Relaxed structures from a DFT study of the bcc Mo(110) / 4 atomic planes of rock-salt TiC(001) / bcc Mo(110) junction

They can include metastable forms and reference structures, such as a clean host or a free molecule. Learned potentials proposed many of the starting structures, and made any amorphous part.

The stack (C20Mo68Ti20), relaxed in r2SCAN under constraints:
108
Lattice="4.4131 0 0 -2.2066 10.9581 0 0 0 42" pbc="T T F"
Mo 2.207 0 6.5
Mo 0 1.565 6.5
Mo 2.207 3.131 6.5
Mo 0 4.696 6.5
Mo 2.207 6.262 6.5
Mo 0 7.827 6.5
Mo 2.207 9.393 6.5
Mo 0 0 8.744
Mo 2.207 1.565 8.744
Mo 0 3.131 8.744
Mo 2.207 4.696 8.744
Mo 0 6.262 8.744
Mo 2.207 7.827 8.744
Mo 0 9.393 8.744
Mo -0.001 1.554 10.997
Mo 2.206 3.114 10.953
Mo 0 4.697 10.966
Mo 2.207 6.278 10.955
Mo 0 7.837 11
Mo 2.206 9.4 11.019
Mo 0 10.948 11.017
Mo 2.206 4.697 13.115
Mo 2.203 1.555 13.224
Mo -0.004 3.128 13.187
Mo 0.002 6.266 13.19
Mo 2.209 7.836 13.228
Mo 0.001 0.007 13.282
Mo -0.002 9.384 13.283
Mo 2.201 3.367 15.27
Mo 2.211 6.04 15.282
Mo -0.003 1.822 15.479
Mo 0.002 7.574 15.496
Mo 2.208 0.032 15.581
Mo 2.205 9.354 15.588
C 2.206 4.71 17.075
C 0 2.437 17.506
Ti 0 4.717 17.486
C 0 6.974 17.537
C 2.206 0.273 17.657
Ti 2.207 2.4 17.674
Ti 2.206 7.011 17.704
C 2.206 9.125 17.677
Ti 0 0.273 17.805
Ti 0 9.123 17.814
C 0 4.711 19.591
Ti -0.001 2.529 19.715
C 2.207 2.528 19.712
Ti 2.206 4.716 19.729
Ti 0 6.888 19.748
C 0 0.311 19.831
Ti 2.207 0.315 19.832
C 2.206 6.893 19.754
C 0 9.086 19.871
Ti 2.206 9.086 19.858
C -0.001 2.526 21.825
Ti 2.206 2.523 21.825
Ti 0 4.709 21.799
C 2.206 4.71 21.786
Ti 0 0.309 21.941
C 2.206 0.31 21.944
C 0 6.903 21.902
Ti 2.206 6.908 21.909
Ti 0 9.08 21.928
C 2.206 9.085 22.065
Ti 2.206 4.673 23.842
Ti -0.001 2.565 23.851
Ti 2.206 0.438 23.982
C 2.206 2.564 24
C 0 4.671 23.979
Ti 0 6.785 23.952
C 2.206 6.821 24.119
C -0.001 0.401 24.151
Ti 2.206 9.079 24.171
C 0 9.085 24.582
Mo 2.205 2.806 26.076
Mo 0.001 4.442 26.069
Mo 0.002 1.016 26.178
Mo 2.204 6.221 26.161
Mo -0.005 7.756 26.374
Mo 0.005 10.429 26.387
Mo 2.21 1.283 28.434
Mo -0.001 2.831 28.376
Mo 2.208 4.411 28.375
Mo -0.003 5.959 28.43
Mo 2.204 7.529 28.467
Mo 0 9.099 28.543
Mo 2.21 10.668 28.471
Mo 2.207 2.848 30.642
Mo 0.002 4.395 30.64
Mo 0.002 1.283 30.662
Mo 2.207 5.959 30.659
Mo 0.001 7.518 30.705
Mo 2.208 9.099 30.692
Mo 0.002 10.682 30.706
Mo 2.209 1.272 32.916
Mo 0.002 2.838 32.916
Mo 2.209 4.403 32.916
Mo 0.002 5.969 32.916
Mo 2.209 7.534 32.916
Mo 0.002 9.1 32.916
Mo 2.209 10.665 32.916
Mo 0.002 1.272 35.161
Mo 2.209 2.838 35.161
Mo 0.002 4.403 35.161
Mo 2.209 5.969 35.161
Mo 0.002 7.534 35.161
Mo 2.209 9.1 35.161
Mo 0.002 10.665 35.161

The stack (C20Mo69Ti20), relaxed in r2SCAN under constraints:
109
Lattice="4.4131 0 0 -2.2066 10.9581 0 0 0 42" pbc="T T F"
Mo 2.207 0 6.5
Mo 0 1.565 6.5
Mo 2.207 3.131 6.5
Mo 0 4.696 6.5
Mo 2.207 6.262 6.5
Mo 0 7.827 6.5
Mo 2.207 9.393 6.5
Mo 0 0 8.744
Mo 2.207 1.565 8.744
Mo 0 3.131 8.744
Mo 2.207 4.696 8.744
Mo 0 6.262 8.744
Mo 2.207 7.827 8.744
Mo 0 9.393 8.744
Mo 2.206 0.008 11.019
Mo 0.001 1.557 11.018
Mo 2.206 3.121 10.999
Mo -0.001 4.681 10.954
Mo 2.206 6.262 10.967
Mo 0 7.842 10.955
Mo 2.207 9.402 11
Mo 0 6.262 13.12
Mo -0.003 3.123 13.227
Mo 2.203 4.694 13.19
Mo 2.209 7.83 13.192
Mo 0.003 9.4 13.228
Mo 2.208 1.574 13.282
Mo 2.206 10.949 13.282
Mo -0.007 4.931 15.28
Mo 0.004 7.599 15.286
Mo 2.204 3.389 15.486
Mo 2.209 9.135 15.493
Mo 0.002 1.602 15.582
Mo 0.001 10.92 15.584
C 0.001 6.267 17.085
C 2.208 4.002 17.521
Ti 2.204 6.27 17.5
C 2.211 8.528 17.535
C 0.005 1.841 17.659
Ti 0.001 3.967 17.69
Ti 0.004 8.564 17.7
C 0.005 10.687 17.663
Ti 2.211 1.842 17.803
Ti 2.213 10.685 17.804
C 2.199 6.268 19.613
C -0.006 4.089 19.736
Ti 2.203 4.093 19.732
Ti -0.007 6.269 19.746
Ti 2.211 8.438 19.738
Ti 0.007 1.885 19.825
C 2.214 1.88 19.841
C 0.005 8.445 19.761
Ti 0.014 10.645 19.826
C 2.218 10.647 19.849
C -0.025 6.272 21.82
Ti 2.184 6.268 21.828
Ti 2.221 1.882 21.914
Ti -0.022 4.085 21.858
C 2.184 4.081 21.865
Ti 0.007 8.454 21.878
C 2.214 8.457 21.905
Ti 2.24 10.641 21.89
C 0.013 1.873 21.951
C 0.026 10.645 21.971
Ti 2.137 4.125 23.898
Ti -0.076 6.242 23.885
Ti 2.208 8.365 23.949
Ti 0.026 1.973 23.984
C 2.118 6.245 24.033
Ti 0.096 10.63 24.005
C -0.079 4.116 24.067
C 2.231 1.923 24.338
C 0.008 8.418 24.265
C 2.225 10.649 24.578
Mo -0.432 4.406 26.178
Mo 1.795 6.03 26.156
Mo 3.587 1.201 26.315
Mo 1.6 2.814 26.345
Mo -0.576 7.624 26.315
Mo 1.418 9.231 26.32
Mo -0.878 10.719 26.419
Mo 3.755 2.881 28.535
Mo 1.609 4.446 28.504
Mo -0.595 5.997 28.496
Mo 1.56 7.556 28.529
Mo 1.485 1.327 28.561
Mo -0.713 9.111 28.552
Mo 1.464 10.695 28.585
Mo 3.728 1.314 30.787
Mo 1.547 2.884 30.778
Mo -0.639 4.441 30.763
Mo 1.568 5.998 30.76
Mo -0.656 7.554 30.776
Mo 1.523 9.124 30.782
Mo -0.692 10.697 30.792
Mo 1.543 1.305 33.021
Mo 3.75 2.871 33.021
Mo 1.543 4.436 33.021
Mo -0.663 6.002 33.021
Mo 1.543 7.567 33.021
Mo -0.663 9.132 33.021
Mo 1.543 10.698 33.021
Mo 3.75 1.305 35.265
Mo 1.543 2.871 35.265
Mo -0.663 4.436 35.265
Mo 1.543 6.002 35.265
Mo -0.663 7.567 35.265
Mo 1.543 9.132 35.265
Mo -0.663 10.698 35.265

The stack (C20Mo69Ti20), relaxed in r2SCAN under constraints:
109
Lattice="4.4131 0 0 -2.2066 10.9581 0 0 0 42" pbc="T T F"
Mo 2.207 0 6.5
Mo 0 1.565 6.5
Mo 2.207 3.131 6.5
Mo 0 4.696 6.5
Mo 2.207 6.262 6.5
Mo 0 7.827 6.5
Mo 2.207 9.393 6.5
Mo 0 0 8.744
Mo 2.207 1.565 8.744
Mo 0 3.131 8.744
Mo 2.207 4.696 8.744
Mo 0 6.262 8.744
Mo 2.207 7.827 8.744
Mo 0 9.393 8.744
Mo 2.179 0 10.972
Mo -0.02 1.574 10.978
Mo 2.212 3.145 10.986
Mo 0.026 4.701 11.001
Mo 2.233 6.258 11.004
Mo 0.008 7.814 10.988
Mo 2.187 9.383 10.982
Mo 2.153 1.587 13.202
Mo 0.01 3.141 13.229
Mo 2.225 7.816 13.234
Mo -0.049 9.37 13.21
Mo 2.131 10.956 13.179
Mo 2.276 4.706 13.259
Mo 0.071 6.257 13.266
Mo 1.995 0.015 15.343
Mo -0.155 1.462 15.446
Mo 2.271 3.075 15.419
Mo 0.084 7.884 15.442
Mo 2.078 9.49 15.446
Mo 0.237 4.667 15.585
Mo 2.46 6.291 15.604
C -1.52 10.921 17.186
C 2.898 2.196 17.43
C 0.68 8.692 17.487
C 0.588 4.388 17.696
C 2.787 6.517 17.726
Ti 0.691 2.246 17.779
Ti -1.533 8.639 17.812
Ti 0.764 10.907 17.758
Ti 2.803 4.396 17.865
Ti 0.593 6.514 17.876
C 0.681 2.146 19.812
Ti 2.888 2.156 19.847
C 0.694 10.918 19.791
Ti 0.646 4.359 19.904
C 2.852 4.354 19.898
C 0.644 6.545 19.941
Ti 2.853 6.541 19.933
C -1.53 8.73 19.857
Ti 0.676 8.727 19.884
Ti -1.505 10.913 19.871
Ti 0.674 2.158 21.937
C 2.881 2.153 21.921
C -1.527 10.92 21.913
Ti 0.681 10.919 21.936
C 0.661 4.363 22.025
Ti 2.87 4.366 22.03
Ti 0.661 6.542 22.016
Ti -1.534 8.711 22.024
C 0.673 8.718 22
C 2.867 6.541 22.149
Ti 0.674 0 23.957
Ti 2.879 2.115 23.958
C 2.88 0.002 24.099
C 0.672 2.114 24.103
Ti 0.668 4.241 24.071
Ti 0.672 8.836 24.06
C 2.875 4.275 24.241
C -1.535 8.802 24.226
Ti 2.872 6.543 24.262
C 0.668 6.54 24.675
Mo 2.875 0.235 26.177
Mo 0.67 1.875 26.179
Mo 2.872 3.662 26.275
Mo -1.536 9.409 26.267
Mo 0.66 5.203 26.481
Mo 0.671 7.872 26.475
Mo 0.667 0.265 28.478
Mo 2.876 1.847 28.478
Mo 0.664 3.395 28.533
Mo 0.671 9.674 28.532
Mo 2.87 4.966 28.57
Mo 0.667 6.535 28.642
Mo -1.537 8.104 28.568
Mo 2.875 0.281 30.742
Mo 0.669 1.829 30.742
Mo 2.874 3.393 30.762
Mo 0.667 4.953 30.807
Mo 2.875 6.535 30.793
Mo 0.669 8.117 30.806
Mo -1.538 9.676 30.761
Mo 0.669 0.273 33.016
Mo 2.876 1.838 33.016
Mo 0.669 3.404 33.016
Mo 2.876 4.969 33.016
Mo 0.669 6.535 33.016
Mo -1.537 8.1 33.016
Mo 0.669 9.666 33.016
Mo 2.876 0.273 35.261
Mo 0.669 1.838 35.261
Mo 2.876 3.404 35.261
Mo 0.669 4.969 35.261
Mo 2.876 6.535 35.261
Mo 0.669 8.1 35.261
Mo -1.537 9.666 35.261

The stack (C20Mo70Ti20), relaxed in r2SCAN under constraints:
110
Lattice="4.4131 0 0 -2.2066 10.9581 0 0 0 42" pbc="T T F"
Mo 2.207 0 6.5
Mo 0 1.565 6.5
Mo 2.207 3.131 6.5
Mo 0 4.696 6.5
Mo 2.207 6.262 6.5
Mo 0 7.827 6.5
Mo 2.207 9.393 6.5
Mo 0 0 8.744
Mo 2.207 1.565 8.744
Mo 0 3.131 8.744
Mo 2.207 4.696 8.744
Mo 0 6.262 8.744
Mo 2.207 7.827 8.744
Mo 0 9.393 8.744
Mo 0.022 1.573 10.98
Mo 2.202 3.144 10.984
Mo -0.025 4.701 11.001
Mo 2.18 6.259 11.002
Mo -0.008 7.814 10.988
Mo 2.225 9.384 10.98
Mo 0.026 10.957 10.972
Mo 2.261 1.586 13.205
Mo -0.01 3.141 13.227
Mo 2.189 7.818 13.232
Mo 0.048 9.373 13.211
Mo -2.133 10.957 13.181
Mo 2.138 4.705 13.258
Mo -0.071 6.257 13.26
Mo 2.418 0.013 15.356
Mo 2.142 3.074 15.417
Mo -0.081 7.886 15.436
Mo 2.34 9.496 15.445
Mo 0.154 1.465 15.45
Mo -0.244 4.667 15.586
Mo 1.96 6.294 15.592
C 1.518 10.94 17.193
C 1.513 2.204 17.434
C -0.682 8.715 17.473
C -0.584 4.396 17.694
C 1.626 6.531 17.703
Ti 3.718 2.253 17.789
Ti 1.527 8.665 17.803
Ti -0.772 10.931 17.769
Ti 1.611 4.402 17.855
Ti -0.592 6.528 17.862
C 3.72 2.162 19.83
C -0.707 10.937 19.808
Ti 1.516 2.167 19.862
Ti -0.645 4.364 19.89
C 1.562 4.361 19.901
C -0.638 6.562 19.912
Ti 1.569 6.556 19.893
Ti -0.679 8.752 19.869
C 1.529 8.755 19.858
Ti 1.494 10.936 19.884
C 1.498 10.932 21.942
C 1.505 2.175 21.955
Ti 3.712 2.172 21.966
C -0.653 4.374 22.026
Ti 1.552 4.369 21.993
Ti -0.634 6.558 21.971
C 1.567 6.557 22.047
C -0.669 8.739 21.996
Ti 1.538 8.742 21.986
Ti -0.709 10.938 21.961
Ti 3.658 0.008 23.992
Ti 1.457 2.133 24.001
Ti -0.649 4.283 24.067
Ti 1.633 6.565 24.086
Ti -0.669 8.83 24.052
C 1.44 0.004 24.151
C 3.652 2.139 24.162
C 1.555 4.332 24.424
C 1.541 8.78 24.376
C -0.657 6.554 24.663
Mo 1.111 0.234 26.261
Mo 3.313 1.862 26.269
Mo 0.926 3.454 26.44
Mo 2.914 5.063 26.404
Mo -1.472 7.991 26.412
Mo 0.948 9.6 26.417
Mo 0.652 6.511 26.5
Mo 3.141 0.271 28.596
Mo 0.931 1.823 28.598
Mo 3.078 3.387 28.629
Mo 0.816 8.114 28.645
Mo -1.325 9.668 28.624
Mo 0.807 4.942 28.652
Mo 2.995 6.53 28.675
Mo 0.887 0.269 30.855
Mo 3.092 1.827 30.855
Mo 0.865 3.384 30.873
Mo 3.045 4.955 30.877
Mo 0.834 6.53 30.885
Mo -1.365 8.103 30.876
Mo 0.869 9.672 30.868
Mo 3.064 0.266 33.113
Mo 0.857 1.832 33.113
Mo 3.064 3.397 33.113
Mo 0.857 4.963 33.113
Mo 3.064 6.528 33.113
Mo 0.857 8.094 33.113
Mo -1.349 9.659 33.113
Mo 0.857 0.266 35.358
Mo 3.064 1.832 35.358
Mo 0.857 3.397 35.358
Mo 3.064 4.963 35.358
Mo 0.857 6.528 35.358
Mo -1.349 8.094 35.358
Mo 0.857 9.659 35.358

One of the parted halves (C20Mo34Ti20), relaxed in r2SCAN with the first 14 atoms held:
74
Lattice="4.4131 0 0 -2.2066 10.9581 0 0 0 42" pbc="T T F"
Mo 2.207 0 6.5
Mo 0 1.565 6.5
Mo 2.207 3.131 6.5
Mo 0 4.696 6.5
Mo 2.207 6.262 6.5
Mo 0 7.827 6.5
Mo 2.207 9.393 6.5
Mo 0 0 8.744
Mo 2.207 1.565 8.744
Mo 0 3.131 8.744
Mo 2.207 4.696 8.744
Mo 0 6.262 8.744
Mo 2.207 7.827 8.744
Mo 0 9.393 8.744
Mo 0 1.556 10.999
Mo 2.206 3.115 10.957
Mo 0 4.696 10.969
Mo 2.207 6.278 10.957
Mo 0 7.837 10.999
Mo 2.206 9.401 11.019
Mo 0.001 10.95 11.019
Mo 2.207 4.696 13.119
Mo 2.204 1.557 13.226
Mo -0.003 3.128 13.193
Mo 0.003 6.264 13.192
Mo 2.21 7.836 13.226
Mo 0.001 0.009 13.281
Mo -0.001 9.384 13.281
Mo 2.202 3.356 15.287
Mo 2.212 6.036 15.287
Mo -0.002 1.828 15.486
Mo 0.002 7.564 15.487
Mo 2.208 0.034 15.58
Mo 2.206 9.357 15.58
C 2.207 4.697 17.078
C 0 2.439 17.542
Ti 0 4.697 17.5
C 0 6.954 17.542
C 2.207 0.276 17.665
Ti 2.207 2.397 17.697
Ti 2.207 6.996 17.698
C 2.207 9.116 17.665
Ti 0.001 0.276 17.798
Ti 0 9.117 17.798
C 0 4.696 19.642
C 0.001 0.315 19.838
Ti 2.207 0.311 19.838
Ti 0 2.524 19.751
C 2.207 2.524 19.759
Ti 2.207 4.696 19.776
Ti 0.001 6.869 19.751
C 2.207 6.869 19.76
C 0 9.078 19.838
Ti 2.207 9.082 19.839
Ti 0.001 0.322 21.934
C 0 2.516 21.912
Ti 2.207 2.507 21.899
Ti 0.001 4.696 21.867
C 2.207 4.696 21.864
C 0.001 6.877 21.912
Ti 2.207 6.886 21.899
Ti 0 9.071 21.934
C 2.207 0.32 21.958
C 2.207 9.073 21.958
Ti 2.207 0.319 24.005
Ti 0.001 2.521 23.965
C 0.001 4.696 24.048
Ti 2.207 4.696 23.951
Ti 0 6.871 23.965
Ti 2.207 9.073 24.005
C 0 0.318 24.113
C 2.207 2.522 24.076
C 2.207 6.87 24.076
C 0.001 9.075 24.113

One of the parted halves (Mo35), relaxed in r2SCAN with the first 14 atoms held:
35
Lattice="4.4131 0 0 -2.2066 10.9581 0 0 0 42" pbc="T T F"
Mo 2.209 1.272 32.916
Mo 0.002 2.838 32.916
Mo 2.209 4.403 32.916
Mo 0.002 5.969 32.916
Mo 2.209 7.534 32.916
Mo 0.002 9.1 32.916
Mo 2.209 10.665 32.916
Mo 0.002 1.272 35.161
Mo 2.209 2.838 35.161
Mo 0.002 4.403 35.161
Mo 2.209 5.969 35.161
Mo 0.002 7.534 35.161
Mo 2.209 9.1 35.161
Mo 0.002 10.665 35.161
Mo 0.004 1.274 26.277
Mo 2.21 2.839 26.277
Mo 0.004 4.405 26.277
Mo 2.21 5.97 26.276
Mo 0.003 7.535 26.277
Mo 2.209 9.101 26.277
Mo 0.003 10.667 26.277
Mo 2.21 1.273 28.421
Mo 0.003 2.838 28.42
Mo 2.21 4.404 28.42
Mo 0.003 5.97 28.42
Mo 2.209 7.535 28.42
Mo 0.003 9.101 28.421
Mo 2.21 10.666 28.421
Mo 0.003 1.273 30.672
Mo 2.209 2.838 30.672
Mo 0.003 4.404 30.672
Mo 2.209 5.969 30.673
Mo 0.003 7.535 30.673
Mo 2.209 9.1 30.672
Mo 0.003 10.666 30.672
